Relaxed point defects in Zn2SnO4 (P4122)

Each is one defect in a periodic cell, named by the atoms that it adds and removes. Nearby atoms may have rearranged, and its site needn't be the most stable one. Unless it was free, the lattice is the bulk crystal's, which may come from another functional.

One O vacancy (O63Sn16Zn32), relaxed in r2SCAN:
111
Lattice="6.1334 6.1334 -8.6153 6.1334 -6.1334 -8.6153 -6.1334 -6.1334 -8.6153" pbc="T T T"
Zn 4.774 -6.13 -23.689
O 4.57 -6.2 -21.593
Sn 3.071 -7.576 -21.539
Zn 4.583 -4.579 -20.469
O 2.929 -7.71 -19.475
Sn 7.562 -3.073 -19.384
O 2.934 -4.551 -19.303
O 6.193 -4.577 -19.327
Zn 10.687 -1.564 -18.285
Zn 4.573 -1.539 -18.306
O 1.581 -9.317 -17.312
O 1.56 -6.059 -17.29
O 1.583 -3.196 -17.309
O 7.7 -3.216 -17.311
Zn 0.02 -10.886 -17.222
O 4.558 -6.077 -17.159
Zn 6.121 -4.763 -17.227
Sn 3.062 -4.69 -17.237
O 4.555 -3.201 -17.152
Zn 7.688 -1.555 -16.152
Zn 1.561 -7.677 -16.146
Zn 1.566 -1.542 -16.148
O 3.19 -4.527 -15.165
O -0.038 -10.695 -15.124
Sn -1.425 -9.208 -15.077
Zn -1.392 -6.134 -15.074
O -0.072 -4.573 -15.128
O 6.03 -4.601 -15.121
Sn -1.442 -3.072 -15.072
Sn 4.701 -3.038 -15.089
O -0.077 -7.692 -15.019
O 3.202 -7.648 -15.005
Zn 4.622 -6.083 -15.044
O -0.064 -1.574 -15.028
O 3.211 -1.559 -14.989
O 6.073 -1.551 -15.023
O 9.337 -1.583 -14.992
Zn 4.75 0.086 -15.039
Zn 1.645 1.569 -14.051
Zn 1.544 -4.584 -13.994
Zn 7.665 -4.588 -14
Zn 7.713 1.538 -14.001
O -1.599 -9.062 -13.013
Sn 3.053 -7.613 -12.955
O -1.602 -6.201 -12.98
O 4.556 -6.2 -12.984
O -1.578 -2.936 -13.006
O 4.561 -2.927 -13.016
O 4.577 -0.058 -12.959
Zn -0.019 -7.506 -12.916
O 1.567 -6.212 -12.878
Zn 0.014 -1.369 -12.937
Sn 3.076 -1.431 -12.924
Zn 6.139 -1.38 -12.927
O 1.583 -0.052 -12.894
O 7.708 -0.068 -12.863
O 1.572 -9.082 -12.839
O 1.586 -2.929 -12.848
O 7.714 -2.942 -12.838
Zn 4.579 1.586 -11.87
Zn -1.566 -4.582 -11.835
Zn 4.59 -4.566 -11.846
O -3.213 -7.706 -10.862
O 2.932 -7.728 -10.868
O 2.929 -1.58 -10.856
O 0.059 -7.705 -10.828
Zn 1.405 -6.145 -10.789
Sn 1.437 -3.075 -10.786
Sn 7.575 -3.072 -10.765
O 0.078 -1.561 -10.84
O 6.198 -1.574 -10.825
Zn 1.387 0.003 -10.79
Zn 7.505 -0.004 -10.77
Sn 7.572 3.061 -10.757
O -3.206 -4.562 -10.666
O 0.079 -4.585 -10.741
O 2.943 -4.555 -10.692
O 6.209 -4.58 -10.716
O 2.923 1.568 -10.68
O 6.192 1.572 -10.713
O 6.214 4.581 -10.745
Zn 4.581 -1.56 -9.698
Zn -1.55 -1.549 -9.718
O 1.592 -6.089 -8.692
O 1.587 -3.218 -8.718
O -1.567 -6.069 -8.559
O 4.583 -6.072 -8.559
O -4.533 -6.037 -8.627
Zn 0.005 -4.802 -8.639
Sn 3.081 -4.707 -8.623
Sn -3.032 -4.644 -8.563
O -1.533 -3.199 -8.6
O 1.547 0.045 -8.648
O 4.553 0.054 -8.558
Sn 3.054 1.426 -8.61
Zn 6.122 1.376 -8.615
O 4.56 -3.205 -8.53
O 4.543 2.918 -8.524
Zn 1.571 -1.592 -7.584
O 3.224 -4.565 -6.551
O 0.001 -4.583 -6.543
O -2.814 -4.443 -6.532
Sn -1.122 -2.841 -6.549
O 3.188 1.571 -6.542
O 3.166 -1.603 -6.386
O -1.524 -2.883 -4.388
Sn 3.035 -1.445 -4.321
O 1.503 -0.104 -4.286
O 1.542 -2.927 -4.219
Zn -0.07 -1.372 -4.139
Zn 1.434 0.007 -2.103
